Relaxed structures from a DFT study of these cases:
- a Ga vacancy with added H near the interface of amorphous Al2O3 on amorphous InGa3Zn2O8
- a Ga vacancy near the interface of amorphous Al2O3 on amorphous InGa3Zn2O8

They can include metastable forms and reference structures, such as a clean host or a free molecule. Learned potentials proposed many of the starting structures, and made any amorphous part.

A periodic cell (Al52Ga29HIn10O158Zn20, charge -2), relaxed in r2SCAN:
270
Lattice="11 0 0 0 11 0 0 0 25.3497" pbc="T T T"
Ga 8.364 3.881 0.232
O 7.874 9.355 0.23
O 0.293 9.897 0.287
In 2.51 3.883 0.43
Zn 7.588 0.316 0.705
Zn 3.623 0.653 0.686
O 5.63 7.176 0.762
Ga 9.592 9.07 0.932
Ga 5.54 5.219 0.957
Ga 3.425 7.323 1.013
O 3.683 5.453 1.146
O 5.787 3.166 1.203
O 8.947 5.441 1.151
O 1.508 7.714 1.2
In 10.978 6.174 1.258
O 8.968 2.792 1.614
O 2.994 2.271 1.667
Zn 10.911 2.849 1.704
O 3.297 10.079 1.724
O 0.359 0.971 1.772
Zn 1.443 9.694 1.913
O 6.269 0.301 2.145
O 8.986 10.534 2.133
O 0.782 4.441 2.311
O 9.855 7.77 2.324
Ga 6.023 2.041 2.598
O 5.997 5.47 2.797
Zn 8.292 6.357 2.775
O 3.915 7.797 2.781
O 7.251 7.957 3.117
Ga 10.287 0.345 3.173
Zn 8.677 3.591 3.309
Ga 5.606 7.25 3.318
Ga 2.81 1.97 3.444
Ga 3.834 9.818 3.457
In 7.282 9.978 3.463
O 0.372 9.797 3.601
O 4.641 2.47 3.846
O 7.262 2.35 3.934
Zn 4.772 4.508 3.893
O 0.959 6.699 3.852
Ga 10.702 8.035 3.962
O 2.822 0.3 4.107
Ga 1.268 4.788 4.062
O 9.983 1.831 4.273
O 8.693 5.178 4.295
Zn 2.801 7.108 4.377
O 5.414 9.757 4.387
O 1.737 2.911 4.548
O 3.102 5.171 4.617
O 8.672 10.621 4.918
O 2.963 8.901 5.044
O 5.119 7.199 5.141
Ga 8.293 1.448 5.232
Zn 1.594 10.312 5.158
Ga 5.492 2.366 5.55
O 5.902 4.181 5.586
O 9.963 7.909 5.597
O 0.506 4.659 5.794
Zn 10.664 2.887 5.867
Ga 4.651 8.851 5.992
O 6.652 1.073 6.147
In 7.792 4.973 6.216
Zn 4.795 5.796 6.36
O 8.737 2.81 6.487
In 2.406 3.782 6.508
Zn 10.76 6.291 6.617
O 4.018 2.359 6.676
In 9.082 9.477 6.693
O 0.496 10.217 6.674
O 4.536 10.461 6.999
O 7.035 9.08 7.171
O 0.911 2.382 7.411
O 1.407 7.021 7.364
O 9.226 5.623 7.482
Ga 6.323 10.74 7.494
O 3.611 5.024 7.647
O 6.326 5.978 7.557
Zn 1.42 0.497 7.811
O 4.191 8.067 7.769
Ga 0.858 8.665 7.778
O 8.763 0.176 8.094
Ga 4.414 1.877 8.394
O 10.099 8.697 8.4
In 8.004 2.203 8.46
O 6.106 1.181 8.707
Zn 2.965 6.647 8.705
Ga 3.834 9.798 8.672
In 6.079 7.728 8.828
O 3.113 0.739 8.91
Ga 5.439 4.795 8.902
O 1.983 9.581 8.861
O 7.114 3.984 9.06
Ga 0.333 2.711 9.187
Zn 8.753 5.128 9.283
O 9.615 3.184 9.498
O 4.475 3.246 9.602
O 5.529 9.752 9.55
O 0.214 0.84 9.692
O 1.597 3.917 9.734
O 4.781 6.222 9.83
Ga 9.516 10.961 9.805
O 7.751 7.234 9.94
Ga 9.476 7.858 9.9
O 10.094 6.202 10.301
Zn 1.899 0.049 10.406
O 1.985 7.05 10.434
Zn 6.245 0.296 10.6
O 8.162 1.049 10.57
Ga 3.047 3.281 10.751
O 9.667 9.471 10.903
H 3.861 5.449 10.979
In 0.819 5.447 11.107
O 3.073 9.819 11.29
O 2.39 1.752 11.529
In 9.104 2.66 11.646
O 3.462 4.84 11.69
Zn 7.606 6.372 11.738
Ga 2.267 8.266 11.796
O 10.978 3.577 11.941
O 5.261 1.143 12.049
O 8.235 4.573 12.097
O 5.897 6.956 12.493
Zn 3.683 0.17 12.558
O 10.253 1.164 12.811
O 0.544 8.355 12.761
Ga 9.813 9.055 12.755
Ga 1.053 1.576 12.851
O 8.386 7.899 12.906
Zn 4.784 5.469 13.037
O 0.81 5.632 13.225
O 2.878 7.519 13.341
Ga 6.061 2.122 13.364
O 1.963 0.083 13.526
O 5.982 3.936 13.542
Ga 6.639 8.296 13.527
O 7.958 2.254 13.587
Al 0.098 4.117 13.647
O 6.453 10.099 13.738
Al 7.838 4.194 13.787
O 1.258 2.875 14.092
Al 1.044 7.139 14.067
O 9.713 10.071 14.313
Ga 9.418 1.003 14.558
O 9.586 4.173 14.563
O 7.529 5.661 14.81
O 4.231 5.803 14.992
O 10.457 7.313 15.017
Al 3.608 7.561 15.016
O 5.481 1.503 15.059
O 5.87 7.694 15.167
O 3.415 9.4 15.181
Al 2.028 10.518 15.18
Al 6.421 10.958 15.249
O 2.015 6.783 15.518
Al 8.965 6.469 15.579
O 3.206 3.46 15.655
Al 5.898 5.88 15.658
Al 10.061 8.961 15.669
O 8.038 0.448 15.841
O 10.508 1.934 15.867
Al 1.536 2.583 15.863
Al 2.596 5.123 15.891
O 2.29 0.986 16.079
Al 4.756 2.816 16.146
O 8.465 8.188 16.089
O 0.683 9.681 16.062
O 0.82 4.288 16.193
Al 9.93 3.636 16.381
O 5.856 4.199 16.47
O 5.822 9.888 16.518
Al 6.771 8.296 16.693
Al 4.157 9.438 16.807
O 8.176 2.943 16.92
O 9.098 5.257 16.911
O 4.074 7.707 17.003
O 6.749 6.434 17.214
Al 7.409 4.501 17.321
Al 8.082 1.273 17.429
O 4.413 1.967 17.641
O 2.736 5.311 17.66
O 2.953 10.236 17.703
Al 1.167 9.643 17.83
Al 2.764 1.066 17.939
O 1.617 2.552 17.858
Al 2.938 6.994 18.147
Al 1.255 4.379 18.227
O 6.667 0.683 18.331
O 10.371 3.493 18.251
O 1.506 7.986 18.285
O 10.353 9.147 18.315
O 7.002 8.624 18.435
O 9.447 0.847 18.491
O 0.981 0.241 18.647
Al 0.014 1.846 18.592
O 0.22 5.776 18.63
Al 7.362 6.9 18.912
Al 9.568 5.088 18.976
Al 10.847 7.484 19.013
O 7.617 4.804 19.069
Al 5.248 1.611 19.186
O 9.091 6.89 19.153
Al 6.508 10.135 19.36
Al 9.558 10.299 19.402
O 3.521 0.988 19.682
O 4.865 9.395 19.668
O 3.577 6.85 19.783
O 6.061 2.964 20.123
O 1.966 4.282 20.057
O 6.087 6.5 20.09
O 0.543 1.92 20.318
O 8.05 10.103 20.269
Al 1.07 0.178 20.524
Al 6.27 4.751 20.491
O 5.832 0.515 20.622
O 2.212 9.78 20.627
O 9.886 4.715 20.705
O 0.286 7.521 20.738
Al 5.01 7.864 20.651
Al 3.891 10.52 20.671
Al 3.037 5.516 20.785
O 10.509 10.394 20.855
Al 1.418 3.078 21.237
O 4.474 4.644 21.381
Al 6.658 1.879 21.465
Al 0.16 5.835 21.551
Al 1.838 8.167 21.552
O 6.334 8.584 21.691
O 1.924 6.261 21.936
O 3.696 8.217 21.907
Al 7.705 9.569 21.919
O 8.339 2.353 21.982
O 7.284 4.9 22.03
Al 8.967 4.228 22.156
O 1.12 0.409 22.329
O 2.792 2.469 22.252
O 0.535 4.004 22.419
O 4.03 10.95 22.49
Al 10.727 10.189 22.636
Al 4.224 3.435 22.655
O 5.719 2.498 22.844
O 9.89 6.031 22.798
O 9.195 9.055 22.752
O 7.207 0.083 22.895
Al 2.6 0.849 23.061
O 0.922 8.838 23.065
Al 8.524 1.352 23.463
Al 6.66 5.766 23.452
O 5.085 6.385 23.483
Al 4.3 7.91 23.501
Al 5.48 10.79 23.536
Al 9.333 7.469 23.565
O 10.029 0.484 23.91
O 9.329 3.766 23.949
Al 0.093 3.981 24.081
O 7.664 7.1 24.065
O 5.45 9.143 24.196
O 4.104 3.501 24.424
O 2.175 0.575 24.719
O 2.966 8.007 24.654
Al 5.76 2.605 24.76
O 6.696 4.567 24.83
Al 1.14 8.384 24.797
O 5.174 0.876 24.891
O 7.588 1.921 24.87
O 0.976 5.177 25.01
O 10.348 7.7 25.005
O 0.561 2.606 25.1
Al 6.655 8.183 25.089
Al 0.461 0.756 25.245

A periodic cell (Al52Ga29HIn10O158Zn20, charge -2), relaxed in r2SCAN:
270
Lattice="11 0 0 0 11 0 0 0 25.3497" pbc="T T T"
Ga 8.357 3.919 0.206
O 7.842 9.371 0.212
O 0.265 9.896 0.26
In 2.501 3.908 0.434
Zn 7.524 0.339 0.733
Zn 3.589 0.679 0.698
O 5.613 7.171 0.713
Ga 9.559 9.095 0.919
Ga 5.527 5.244 1.006
Ga 3.408 7.341 1.031
O 3.666 5.474 1.142
O 8.902 5.488 1.128
O 5.753 3.208 1.217
In 10.941 6.195 1.237
O 1.481 7.723 1.19
O 8.983 2.836 1.568
O 0.313 0.966 1.746
O 2.972 2.295 1.684
Zn 10.922 2.851 1.678
O 3.247 10.095 1.719
Zn 1.393 9.716 1.905
O 8.932 10.559 2.109
O 6.228 0.373 2.204
O 0.749 4.469 2.28
O 9.825 7.804 2.316
Ga 5.984 2.125 2.649
Zn 8.23 6.412 2.739
O 5.982 5.545 2.842
O 3.895 7.823 2.789
Ga 10.216 0.386 3.162
O 7.214 7.993 3.182
Zn 8.723 3.671 3.254
Ga 2.808 2.029 3.475
Ga 5.562 7.314 3.46
Ga 3.78 9.823 3.452
In 7.235 10.021 3.486
O 0.317 9.841 3.587
O 7.275 2.503 3.893
O 4.62 2.555 3.918
O 0.94 6.751 3.867
Zn 4.794 4.634 4.029
Ga 1.224 4.825 4.025
Ga 10.67 8.066 3.962
O 2.828 0.343 4.111
O 9.954 1.923 4.212
O 8.764 5.263 4.245
O 5.366 9.678 4.377
Zn 2.806 7.101 4.453
O 1.667 2.918 4.552
O 3.03 5.148 4.571
O 8.668 10.752 4.85
O 2.877 8.948 5.046
Zn 1.536 10.377 5.116
Ga 8.253 1.58 5.189
O 4.904 7.145 5.212
Ga 5.437 2.489 5.639
O 9.952 8.015 5.627
O 5.941 4.268 5.673
O 0.458 4.721 5.748
Zn 10.69 2.904 5.803
Ga 4.546 8.876 6.008
O 6.612 1.161 6.08
In 7.913 5.109 6.17
O 8.731 2.895 6.476
In 2.367 3.912 6.482
Zn 10.79 6.368 6.583
In 9.129 9.672 6.647
Zn 4.965 5.776 6.711
O 0.439 10.364 6.65
O 4.008 2.533 6.808
O 4.515 10.546 6.958
O 7.095 9.296 7.102
O 0.912 2.403 7.341
O 6.669 6.349 7.287
O 1.324 7.206 7.39
O 9.381 5.566 7.532
Ga 6.279 10.905 7.468
O 3.419 5.214 7.621
Zn 1.61 0.605 7.72
O 4.232 8.171 7.801
Ga 0.794 8.849 7.769
O 8.781 0.321 8.046
Ga 4.448 2.166 8.55
In 8.032 2.326 8.455
O 10.062 8.955 8.534
Zn 2.858 6.764 8.65
In 6.327 7.895 8.598
O 6.129 1.381 8.698
O 2.032 9.765 8.727
Ga 3.904 9.908 8.666
O 3.217 0.888 8.961
Ga 0.321 2.693 9.105
O 7.181 4.156 9.23
Zn 8.909 5.15 9.319
O 9.633 3.193 9.528
O 5.628 9.886 9.477
O 4.888 6.447 9.628
O 0.209 0.86 9.675
O 1.553 3.897 9.666
Ga 9.577 10.893 9.711
O 4.494 3.387 9.941
Ga 9.524 7.914 9.989
Ga 5.745 4.795 10.131
O 7.765 7.399 10.053
Zn 1.879 0.069 10.346
O 10.108 6.252 10.453
H 4.872 6.815 10.527
O 1.952 7.12 10.461
Zn 6.324 0.358 10.601
O 8.23 0.97 10.566
Ga 2.876 3.299 10.849
O 9.853 9.49 11.019
In 0.886 5.426 11.202
O 3.04 9.823 11.233
O 2.388 1.664 11.523
In 9.212 2.511 11.657
O 5.923 5.602 11.784
Zn 7.81 6.287 11.816
Ga 2.309 8.268 11.863
O 0.074 3.448 11.991
O 2.769 4.653 12.012
O 5.341 1.14 12.113
O 8.406 4.421 12.165
Zn 3.687 0.212 12.455
Zn 4.204 5.67 12.651
Ga 9.951 9.111 12.841
O 10.311 1.026 12.889
Ga 1.081 1.555 12.856
O 3.595 7.534 12.944
O 8.465 7.87 12.927
O 0.689 8.336 13.065
O 0.457 5.687 13.35
O 2.011 0.05 13.499
Ga 6.154 2.003 13.498
O 8.033 2.089 13.616
Al 0.112 4.03 13.685
Al 8.023 4.041 13.835
O 6.164 3.824 13.887
O 6.674 10.21 13.88
O 1.282 2.809 14.149
Ga 7.212 8.516 14.111
Al 0.665 7.063 14.376
O 9.676 9.99 14.446
Ga 9.459 0.951 14.634
O 9.637 3.888 14.633
O 7.649 5.607 14.743
Al 3.817 7.51 14.711
O 4.197 5.657 14.773
O 5.784 7.558 14.935
Al 5.892 5.245 15.024
O 3.37 9.266 15.134
Al 2.034 10.468 15.125
O 5.526 1.442 15.184
O 2.149 6.795 15.262
Al 6.498 10.958 15.432
O 10.284 7.311 15.479
O 3.243 3.403 15.688
Al 2.655 5.096 15.796
Al 1.583 2.522 15.895
Al 8.659 6.523 15.935
O 8.106 8.316 15.903
O 8.128 0.389 15.989
O 10.576 1.832 16.002
Al 9.96 9.039 15.985
O 0.706 9.675 16.031
O 2.357 0.912 16.075
Al 4.761 2.742 16.214
O 0.879 4.265 16.199
Al 9.946 3.547 16.425
O 5.826 4.169 16.499
O 5.752 9.8 16.5
Al 4.097 9.394 16.732
Al 6.351 8.051 16.755
O 8.139 2.899 16.974
O 9.126 5.136 16.962
O 4.34 7.693 17.107
O 7.026 6.38 17.158
Al 7.375 4.475 17.352
Al 8.082 1.256 17.532
O 2.773 5.354 17.567
O 4.415 1.927 17.706
O 2.975 10.181 17.711
Al 1.222 9.625 17.755
O 1.659 2.499 17.852
Al 2.793 1.015 17.952
Al 3.041 6.992 18.133
O 10.252 9.108 18.056
Al 1.317 4.354 18.169
O 1.538 7.955 18.187
O 6.636 0.608 18.33
O 10.403 3.433 18.257
O 6.918 8.526 18.421
O 0.967 0.168 18.617
O 9.449 0.82 18.557
Al 0.034 1.79 18.558
O 0.256 5.718 18.588
Al 9.595 5.026 18.936
Al 7.402 6.857 18.929
Al 10.896 7.411 18.924
O 7.619 4.774 19.098
O 9.142 6.869 19.073
Al 5.244 1.546 19.239
Al 6.486 10.049 19.343
Al 9.557 10.228 19.35
O 3.507 0.917 19.708
O 4.85 9.35 19.696
O 3.574 6.821 19.789
O 1.994 4.246 20.011
O 6.066 2.914 20.136
O 6.08 6.451 20.064
O 8.053 10.015 20.219
O 0.57 1.867 20.285
Al 1.078 0.128 20.497
Al 6.265 4.708 20.499
O 5.847 0.465 20.639
O 2.204 9.726 20.604
O 9.88 4.707 20.678
O 0.308 7.502 20.65
Al 5.022 7.819 20.665
Al 3.877 10.45 20.705
Al 3.034 5.481 20.778
O 10.531 10.294 20.787
Al 1.413 3.054 21.2
O 4.466 4.603 21.371
Al 6.66 1.833 21.492
Al 0.145 5.828 21.516
Al 1.835 8.137 21.535
O 6.358 8.53 21.673
O 1.907 6.239 21.908
O 3.692 8.21 21.904
Al 7.692 9.557 21.899
O 8.338 2.339 21.985
O 7.276 4.883 22.03
Al 8.961 4.217 22.138
O 2.772 2.446 22.236
O 1.106 0.36 22.298
O 0.525 3.986 22.38
O 4.012 10.937 22.501
Al 10.716 10.155 22.604
Al 4.208 3.402 22.654
O 9.183 9.051 22.73
O 5.702 2.468 22.85
O 9.883 6.048 22.753
O 7.194 0.082 22.873
O 0.901 8.795 23.039
Al 2.571 0.833 23.051
Al 6.64 5.757 23.447
O 5.067 6.377 23.421
Al 8.515 1.343 23.472
Al 4.285 7.9 23.506
Al 9.318 7.465 23.55
Al 5.463 10.804 23.553
O 10.024 0.474 23.876
O 9.329 3.787 23.929
O 7.652 7.094 24.046
Al 0.098 3.974 24.054
O 5.442 9.142 24.169
O 4.079 3.486 24.416
O 2.155 0.565 24.708
O 2.952 8.008 24.654
Al 5.747 2.623 24.777
O 6.673 4.562 24.822
Al 1.122 8.379 24.789
O 5.168 0.879 24.919
O 7.571 1.919 24.867
O 0.957 5.181 24.988
O 10.323 7.703 24.991
O 0.561 2.6 25.069
Al 6.646 8.183 25.068
Al 0.437 0.753 25.226

A periodic cell (Al52Ga29HIn10O158Zn20, charge -2), relaxed in r2SCAN:
270
Lattice="11 0 0 0 11 0 0 0 25.3497" pbc="T T T"
Ga 8.351 3.899 0.234
O 7.846 9.356 0.235
O 0.266 9.89 0.273
In 2.496 3.89 0.437
Zn 7.553 0.318 0.711
Zn 3.587 0.67 0.684
O 5.607 7.186 0.785
Ga 9.567 9.067 0.936
Ga 5.521 5.226 0.983
Ga 3.394 7.332 1.031
O 5.756 3.179 1.216
O 3.661 5.462 1.159
O 8.919 5.456 1.179
O 1.478 7.713 1.205
In 10.958 6.165 1.263
O 8.979 2.812 1.603
O 2.977 2.284 1.688
Zn 10.927 2.849 1.713
O 3.283 10.084 1.72
O 0.338 0.961 1.757
Zn 1.425 9.717 1.893
O 8.971 10.535 2.129
O 6.266 0.341 2.178
O 9.855 7.774 2.341
O 0.774 4.453 2.352
Ga 6.028 2.084 2.631
O 5.978 5.493 2.825
Zn 8.286 6.387 2.807
O 3.887 7.806 2.806
O 7.241 7.982 3.134
Ga 10.267 0.352 3.173
Zn 8.712 3.647 3.289
Ga 5.592 7.281 3.329
Ga 2.823 2.012 3.475
Ga 3.825 9.831 3.455
In 7.279 10.005 3.484
O 0.376 9.812 3.595
O 7.294 2.425 3.926
O 4.652 2.51 3.9
O 0.981 6.703 3.897
Zn 4.791 4.551 3.971
Ga 10.727 8.044 3.963
O 2.842 0.329 4.108
Ga 1.293 4.793 4.111
O 10.013 1.866 4.252
O 8.724 5.211 4.32
Zn 2.811 7.128 4.448
O 5.406 9.764 4.382
O 1.752 2.936 4.593
O 3.122 5.189 4.735
O 8.702 10.681 4.895
O 2.96 8.938 5.079
Zn 1.589 10.358 5.137
Ga 8.311 1.514 5.215
O 5.11 7.229 5.165
Ga 5.481 2.413 5.619
O 5.935 4.22 5.646
O 10.013 7.961 5.618
Zn 10.771 2.849 5.848
O 0.552 4.679 5.864
Ga 4.653 8.89 6.007
O 6.671 1.115 6.13
In 7.858 4.96 6.258
Zn 4.852 5.853 6.429
O 8.801 2.832 6.495
Zn 10.788 6.329 6.62
In 2.437 3.897 6.658
In 9.176 9.566 6.684
O 0.504 10.295 6.662
O 4.047 2.471 6.793
O 4.599 10.484 7.013
O 7.12 9.148 7.118
O 1.446 7.089 7.329
O 0.976 2.38 7.416
O 9.27 5.679 7.516
Ga 6.38 10.802 7.507
O 6.394 6.015 7.6
Ga 0.901 8.74 7.732
Zn 1.557 0.528 7.809
O 3.706 5.153 7.811
O 4.293 8.086 7.831
O 8.793 0.19 8.097
Ga 4.487 1.979 8.514
In 8.082 2.224 8.48
O 10.18 8.796 8.454
O 6.175 1.251 8.717
Zn 2.932 6.785 8.712
In 6.337 7.842 8.722
Ga 3.939 9.835 8.714
O 2.072 9.648 8.77
O 3.237 0.762 8.966
Ga 5.549 4.86 8.983
O 7.212 4.028 9.076
Ga 0.393 2.692 9.212
Zn 8.913 5.125 9.331
O 9.676 3.174 9.521
O 5.673 9.799 9.524
O 0.259 0.821 9.679
O 4.569 3.357 9.721
O 1.673 3.895 9.668
Ga 9.594 10.9 9.797
O 7.941 7.292 9.941
O 5.138 6.404 9.956
Ga 9.694 7.844 9.955
Zn 1.924 0.027 10.403
O 10.287 6.174 10.35
O 2.047 7.131 10.445
Zn 6.328 0.313 10.639
O 8.239 0.991 10.569
Ga 3.082 3.32 10.831
H 5.441 6.592 10.903
O 9.879 9.46 10.979
In 1.065 5.405 11.195
O 3.114 9.809 11.269
O 2.396 1.721 11.481
In 9.131 2.6 11.672
Zn 7.876 6.376 11.747
O 0.061 3.459 11.949
Ga 2.409 8.237 11.891
O 5.259 1.176 12.005
O 3.06 4.704 11.962
O 8.352 4.551 12.09
O 6.05 6.858 12.339
Zn 3.661 0.228 12.51
Ga 1.038 1.649 12.792
O 10.24 1.114 12.864
Zn 4.517 5.604 12.877
O 8.483 7.913 12.932
Ga 9.915 9.099 12.852
O 0.698 8.364 12.981
O 3.467 7.453 13.124
Ga 6.003 2.213 13.312
O 0.558 5.674 13.268
Ga 6.659 8.251 13.435
O 1.934 0.122 13.467
O 7.892 2.257 13.521
O 5.956 4.028 13.481
Al 0.039 4.074 13.648
O 6.469 10.053 13.647
Al 7.827 4.183 13.748
O 1.213 2.864 14.127
Al 0.745 7.081 14.245
O 9.726 10.043 14.436
Ga 9.451 0.967 14.603
O 9.54 4.026 14.572
O 7.547 5.668 14.763
Al 3.694 7.548 14.898
O 5.446 1.492 14.986
O 4.207 5.75 15.009
O 5.798 7.647 15.053
O 3.344 9.378 15.102
Al 1.975 10.523 15.1
Al 6.41 10.947 15.14
O 2.057 6.8 15.338
O 10.354 7.318 15.292
Al 5.89 5.789 15.542
O 3.181 3.439 15.667
Al 8.802 6.534 15.718
O 7.999 0.452 15.807
Al 2.622 5.128 15.838
O 10.509 1.888 15.947
Al 1.523 2.571 15.87
Al 9.984 9.011 15.921
O 0.695 9.689 16.05
O 2.286 0.961 16.056
Al 4.732 2.774 16.106
O 8.311 8.252 16.101
O 0.796 4.293 16.2
Al 9.893 3.603 16.378
O 5.856 4.14 16.409
O 5.761 9.896 16.408
Al 6.606 8.275 16.649
Al 4.098 9.468 16.706
O 8.146 2.905 16.949
O 9.036 5.217 16.92
O 4.086 7.745 16.98
O 6.712 6.403 17.133
Al 7.359 4.448 17.319
Al 8.032 1.235 17.414
O 4.408 1.954 17.623
O 2.695 5.361 17.609
O 2.967 10.242 17.705
O 1.602 2.536 17.843
Al 1.205 9.659 17.774
Al 2.766 1.07 17.913
Al 2.94 7.027 18.12
O 10.255 9.132 18.119
O 10.347 3.483 18.242
Al 1.222 4.386 18.169
O 1.474 7.997 18.245
O 6.622 0.64 18.313
O 6.874 8.592 18.394
O 9.405 0.815 18.47
Al 10.981 1.825 18.544
O 0.938 0.209 18.624
O 0.176 5.774 18.591
Al 9.524 5.084 18.935
Al 7.298 6.884 18.861
Al 10.811 7.474 18.942
O 7.558 4.814 19.053
O 9.04 6.903 19.076
Al 5.23 1.598 19.178
Al 6.46 10.106 19.342
Al 9.52 10.258 19.342
O 3.501 0.991 19.67
O 4.829 9.394 19.704
O 3.534 6.857 19.769
O 1.927 4.277 20.02
O 6.03 2.965 20.114
O 6.041 6.496 20.071
O 8.018 10.034 20.226
O 0.508 1.901 20.282
Al 1.03 0.163 20.493
Al 6.231 4.754 20.489
O 5.822 0.518 20.618
O 2.186 9.777 20.615
O 9.829 4.739 20.672
O 0.242 7.541 20.672
Al 4.974 7.857 20.659
Al 3.856 10.528 20.669
Al 2.99 5.511 20.756
O 10.482 10.34 20.797
Al 1.367 3.076 21.201
O 4.426 4.646 21.376
Al 6.628 1.889 21.462
Al 0.099 5.86 21.499
Al 1.801 8.162 21.526
O 6.299 8.556 21.71
O 1.858 6.257 21.894
O 3.652 8.191 21.913
Al 7.665 9.554 21.899
O 8.309 2.356 21.989
O 7.248 4.902 22.029
O 2.74 2.473 22.239
Al 8.946 4.242 22.151
O 1.072 0.393 22.302
O 0.463 3.985 22.388
O 3.994 10.956 22.485
Al 4.181 3.43 22.649
Al 10.689 10.17 22.604
O 9.159 9.053 22.736
O 5.683 2.501 22.84
O 9.851 6.053 22.763
O 7.175 0.072 22.885
Al 2.549 0.848 23.042
O 0.881 8.818 23.047
Al 8.486 1.335 23.458
Al 6.629 5.763 23.458
O 5.054 6.38 23.505
Al 4.267 7.905 23.506
Al 5.445 10.792 23.536
Al 9.298 7.473 23.563
O 9.998 0.475 23.891
O 9.303 3.805 23.952
Al 0.073 3.972 24.067
O 7.634 7.098 24.072
O 5.414 9.145 24.201
O 4.071 3.495 24.42
O 2.144 0.574 24.705
O 2.934 8.005 24.661
Al 5.736 2.612 24.765
O 6.671 4.569 24.841
Al 1.107 8.377 24.789
O 5.152 0.879 24.896
O 7.564 1.919 24.869
O 0.952 5.166 25.01
O 10.316 7.692 25.005
O 0.536 2.6 25.09
Al 6.624 8.185 25.092
Al 0.425 0.752 25.23
